Relaxed structures: InNbS3

Biaxial strain was applied to a sheet of InNbS3 in its plane. Positive strain is tensile. Only the atoms relaxed in the strained cells.

A sheet of InNbS3, unstable to distortion according to a learned potential, relaxed in LDA (VASP):
5
Lattice="3.7142 0 0 -1.8571 3.2166 0 0 0 19.0732" pbc="T T F"
S 0 0 6.491
In 1.857 1.072 7.748
S 0 2.144 9.44
Nb 0 2.144 11.729
S 1.857 1.072 12.717

A sheet of InNbS3, -0.75% biaxial strain in its plane, relaxed in LDA (VASP):
5
Lattice="3.6848 0 0 -1.8424 3.1912 0 0 0 19.0732" pbc="T T F"
S 0 0 6.466
In 1.842 1.064 7.74
S 0 2.127 9.442
Nb 0 2.127 11.733
S 1.842 1.064 12.745

A sheet of InNbS3, +0.75% biaxial strain in its plane, relaxed in LDA (VASP):
5
Lattice="3.7405 0 0 -1.8703 3.2394 0 0 0 19.0732" pbc="T T F"
S 0 0 6.513
In 1.87 1.08 7.755
S 0 2.16 9.439
Nb 0 2.16 11.725
S 1.87 1.08 12.693

A sheet of InNbS3, +1.5% biaxial strain in its plane, relaxed in LDA (VASP):
5
Lattice="3.7684 0 0 -1.8842 3.2635 0 0 0 19.0732" pbc="T T F"
S 0 0 6.537
In 1.884 1.088 7.763
S 0 2.176 9.438
Nb 0 2.176 11.721
S 1.884 1.088 12.666
